Relaxed structures: R-3m KTbS2(10-14) on R-3m BaTiF6(01-12)

3 cells of KTbS2(10-14) on 3 of BaTiF6(01-12), with [20-2-1] along [2-201]; the film is strained by +4.4% and −1.9% in the plane and −0.2% along its normal. The learned potential PET-MAD placed the film on the substrate, for up to three pairs of terminations. DFT then relaxed up to 6 Å on each side of the interface, with the rest of the substrate held and the rest of the film rigid, and the same atoms of each slab alone.

The interface (18 Ba, 108 F, 21 K, 42 S, 21 Tb and 18 Ti atoms), relaxed in r2SCAN+rVV10:
228
Lattice="4.8692 7.3458 0 -9.7385 7.3458 0 0 0 51.84" pbc="T T F"
F -6.639 7.351 6.617
F -1.77 7.351 6.617
F 3.099 7.351 6.617
F 0.161 1.454 7.713
F -4.71 5.893 7.713
F 0.159 5.893 7.713
F -4.708 8.8 7.713
F 0.161 8.8 7.713
F -4.71 13.238 7.713
Ti -5.784 7.346 8.178
Ti -0.915 7.346 8.178
Ti 3.955 7.346 8.178
Ba -3.323 3.671 8.527
Ba 1.547 3.671 8.527
Ba -3.323 11.016 8.527
F -7.019 6.064 8.925
F -2.15 6.064 8.925
F 2.719 6.064 8.925
F -7.02 8.627 8.924
F -2.151 8.627 8.924
F 2.718 8.627 8.924
F -0.953 3.671 9.732
F -5.822 11.017 9.732
F -0.953 11.017 9.732
F -5.032 7.35 9.951
F -0.162 7.35 9.951
F 4.707 7.35 9.951
F 0.954 2.392 10.879
F -3.918 4.954 10.877
F 0.951 4.954 10.877
F -3.915 9.738 10.879
F 0.954 9.738 10.879
F -3.918 12.3 10.877
Ba -7.541 7.346 11.36
Ba -2.671 7.346 11.36
Ba 2.198 7.346 11.36
Ti -0.257 3.672 11.507
Ti -5.126 11.018 11.507
Ti -0.257 11.018 11.507
F -1.462 2.387 12.077
F -6.334 4.955 12.075
F -1.465 4.955 12.075
F -6.332 9.733 12.077
F -1.462 9.733 12.077
F -6.334 12.301 12.075
F -5.195 7.346 12.887
F -0.326 7.346 12.887
F 4.543 7.346 12.887
F -4.376 3.673 13.2
F 0.493 3.673 13.2
F -4.376 11.019 13.2
F -3.244 6.052 13.988
F 1.625 6.052 13.988
F -8.113 8.639 13.988
F -3.244 8.639 13.988
F 1.625 8.639 13.988
F -3.244 13.398 13.988
Ba -2.015 3.673 14.606
Ti -9.319 7.346 14.606
Ti -4.45 7.346 14.606
Ti 0.419 7.346 14.606
Ba -6.885 11.019 14.606
Ba -2.015 11.019 14.606
F -0.787 1.294 15.225
F -5.656 6.052 15.225
F -0.787 6.052 15.225
F -5.656 8.639 15.225
F -0.787 8.639 15.225
F -5.656 13.398 15.225
F -4.524 3.673 16.013
F 0.346 3.673 16.013
F -4.524 11.019 16.013
F -8.574 7.346 16.325
F -3.704 7.346 16.325
F 1.165 7.346 16.325
F -2.572 2.379 17.113
F -2.572 4.967 17.113
F 2.297 4.967 17.113
F -7.441 9.725 17.113
F -2.572 9.725 17.113
F -2.572 12.312 17.113
Ti -3.778 3.673 17.732
Ti 1.091 3.673 17.732
Ba -6.213 7.346 17.732
Ba -1.343 7.346 17.732
Ba 3.526 7.346 17.732
Ti -3.778 11.019 17.732
F -0.115 2.379 18.35
F -4.984 4.967 18.35
F -0.115 4.967 18.35
F -4.984 9.725 18.35
F -0.115 9.725 18.35
F -4.984 12.312 18.35
F -8.721 7.346 19.138
F -3.852 7.346 19.138
F 1.017 7.346 19.138
F -3.033 3.673 19.451
F 1.836 3.673 19.451
F -3.033 11.019 19.451
F -1.886 6.012 20.163
F 3.02 8.622 20.196
F -6.821 6.058 20.31
F 2.88 6.052 20.276
F -6.799 8.611 20.307
F -1.849 8.57 20.254
Ti 1.749 7.411 20.849
Ba -5.558 11.027 20.819
Ba -0.616 3.721 20.874
Ti -3.059 7.286 20.859
Ti -8.051 7.351 20.873
Ba -0.732 11.029 20.856
F -4.312 5.987 21.439
F 0.687 8.838 21.4
F -4.428 13.434 21.382
F 0.525 1.326 21.522
F -4.223 8.592 21.459
F 0.484 6.235 21.587
F 1.76 3.776 22.195
F -3.397 11.116 22.473
F -7.396 7.219 22.648
F -2.348 7.166 22.577
F 2.526 7.48 22.558
F -2.205 4.271 22.833
F -1.419 9.619 23.016
F -6.024 9.668 23.017
F -6.167 4.796 23.433
F -5.947 12.256 23.364
Ba -5.077 7.24 23.81
Ti -7.169 10.92 23.916
Ba 4.713 7.421 24.024
Ti -2.492 10.795 24.044
Ba 0.14 7.491 24.127
F 1.164 9.98 24.194
F -8.259 9.48 24.28
F -1.051 2.683 24.487
F -3.544 9.348 24.502
F 1.445 4.861 24.606
Ti -2.444 3.886 24.708
F -3.69 5.306 24.8
F -1.199 5.311 25.109
F -3.424 12.084 25.084
F 2.469 7.543 25.317
F -1.239 10.325 25.387
F -6.205 10.546 25.404
K 0.412 4.159 26.952
S -2.673 3.354 27.058
S -9.184 8.062 27.105
S -5.923 5.853 27.222
K -2.895 6.681 27.278
S -0.015 7.739 27.518
Tb 2.752 7.833 27.468
K -6.236 9.156 27.502
Tb -0.586 10.498 27.539
Tb -3.734 12.752 27.514
S 3.273 5.186 27.675
S -3.257 10.041 27.714
S 2.7 7.922 30.215
S -0.509 10.356 30.233
S -3.762 12.787 30.222
K 0.796 1.473 30.295
K -2.418 3.94 30.316
K -5.685 6.392 30.346
Tb -0.021 7.571 30.337
Tb 3.224 5.137 30.372
Tb -3.265 10.019 30.396
S 0.502 4.835 30.49
S -2.732 7.262 30.513
S -5.996 9.728 30.551
S 3.214 5.114 33.123
S -0.032 7.563 33.123
S -3.278 10.011 33.123
Tb 0.505 4.787 33.295
Tb -2.741 7.236 33.295
K 2.939 8.462 33.295
Tb -5.987 9.684 33.295
K -0.308 10.911 33.295
K -3.554 13.359 33.295
S 1.04 2.014 33.467
S -2.206 4.462 33.467
S -5.453 6.911 33.467
S 0.528 4.735 36.061
S -2.718 7.183 36.061
S -5.964 9.632 36.061
Tb 1.065 1.959 36.233
Tb -2.181 4.407 36.233
K 3.498 5.634 36.232
Tb -5.427 6.856 36.233
K 0.252 8.082 36.232
K -2.994 10.531 36.232
S -1.647 1.634 36.404
S -4.893 4.082 36.404
S -8.139 6.531 36.404
S 1.088 1.906 38.998
S -2.158 4.355 38.998
S -5.404 6.804 38.998
Tb -1.621 1.579 39.17
Tb -4.868 4.028 39.17
K 0.812 5.254 39.169
Tb -8.114 6.476 39.17
K -2.434 7.703 39.169
K -5.68 10.152 39.169
S 3.783 6.152 39.341
S 0.536 8.6 39.341
S -2.71 11.049 39.341
S -1.626 1.549 41.94
S -4.872 3.997 41.94
S -8.118 6.446 41.94
K 1.316 2.435 42.109
K -1.93 4.884 42.109
Tb 3.785 6.16 42.109
K -5.176 7.333 42.109
Tb 0.539 8.609 42.109
Tb -2.707 11.057 42.109
S 1.039 5.828 42.174
S -2.208 8.276 42.174
S -5.454 10.725 42.174
Tb 0.973 5.698 44.808
S 3.716 6.038 44.847
Tb -2.273 8.147 44.808
S 0.47 8.487 44.847
Tb -5.519 10.595 44.808
S -2.776 10.935 44.847
K -1.404 2.092 45.16
S 1.571 3.073 45.176
K -4.65 4.54 45.16
S -1.675 5.522 45.176
K -7.896 6.989 45.16
S -4.921 7.97 45.176

The strained slab of R-3m KTbS2(10-14) alone (21 K, 42 S and 21 Tb atoms), relaxed in r2SCAN+rVV10:
84
Lattice="4.8692 7.3458 0 -9.7385 7.3458 0 0 0 32" pbc="T T F"
K 0.303 4.285 7.04
K -2.945 6.738 7.046
K -6.191 9.193 7.041
S -2.671 3.309 7.057
S -5.918 5.758 7.054
S -9.163 8.208 7.056
S 3.286 5.236 7.367
S 0.04 7.685 7.367
Tb 2.784 8.021 7.421
S -3.206 10.134 7.367
Tb -0.461 10.47 7.42
Tb -3.708 12.919 7.421
K 0.812 1.5 10.127
K -2.431 3.94 10.129
Tb 3.215 5.103 10.119
K -5.679 6.398 10.124
Tb -0.032 7.551 10.118
S 2.719 7.89 10.052
Tb -3.277 10.001 10.118
S -0.527 10.339 10.052
S -3.773 12.787 10.052
S 0.505 4.821 10.279
S -2.741 7.269 10.279
S -5.987 9.718 10.279
S 3.218 5.117 12.893
S -0.028 7.565 12.893
S -3.274 10.014 12.893
Tb 0.509 4.789 13.065
Tb -2.737 7.238 13.065
K 2.943 8.464 13.064
Tb -5.983 9.687 13.065
K -0.304 10.913 13.064
K -3.55 13.362 13.064
S 1.044 2.016 13.236
S -2.203 4.465 13.236
S -5.449 6.913 13.236
S 0.532 4.737 15.83
S -2.714 7.186 15.83
S -5.96 9.634 15.83
Tb 1.069 1.961 16.002
Tb -2.177 4.41 16.002
K 3.502 5.636 16.001
Tb -5.423 6.858 16.002
K 0.256 8.085 16.001
K -2.99 10.534 16.001
S -1.643 1.636 16.173
S -4.889 4.085 16.173
S -8.135 6.534 16.173
S 1.092 1.909 18.767
S -2.154 4.357 18.767
S -5.4 6.806 18.767
Tb -1.617 1.582 18.939
Tb -4.864 4.03 18.939
K 0.816 5.257 18.939
Tb -8.11 6.479 18.939
K -2.43 7.705 18.939
K -5.676 10.154 18.939
S 3.787 6.154 19.11
S 0.54 8.603 19.11
S -2.706 11.051 19.11
S -1.622 1.551 21.709
S -4.868 4 21.709
S -8.114 6.449 21.709
K 1.32 2.438 21.878
K -1.926 4.886 21.878
S 1.043 5.83 21.943
Tb 3.789 6.162 21.879
K -5.172 7.335 21.878
S -2.204 8.279 21.943
Tb 0.543 8.611 21.879
S -5.45 10.727 21.943
Tb -2.703 11.06 21.879
Tb 0.977 5.701 24.577
S 3.72 6.04 24.616
Tb -2.269 8.149 24.577
S 0.474 8.489 24.616
Tb -5.515 10.598 24.577
S -2.772 10.938 24.616
K -1.4 2.094 24.93
S 1.575 3.076 24.946
K -4.646 4.543 24.93
S -1.671 5.524 24.946
K -7.892 6.991 24.93
S -4.918 7.973 24.946
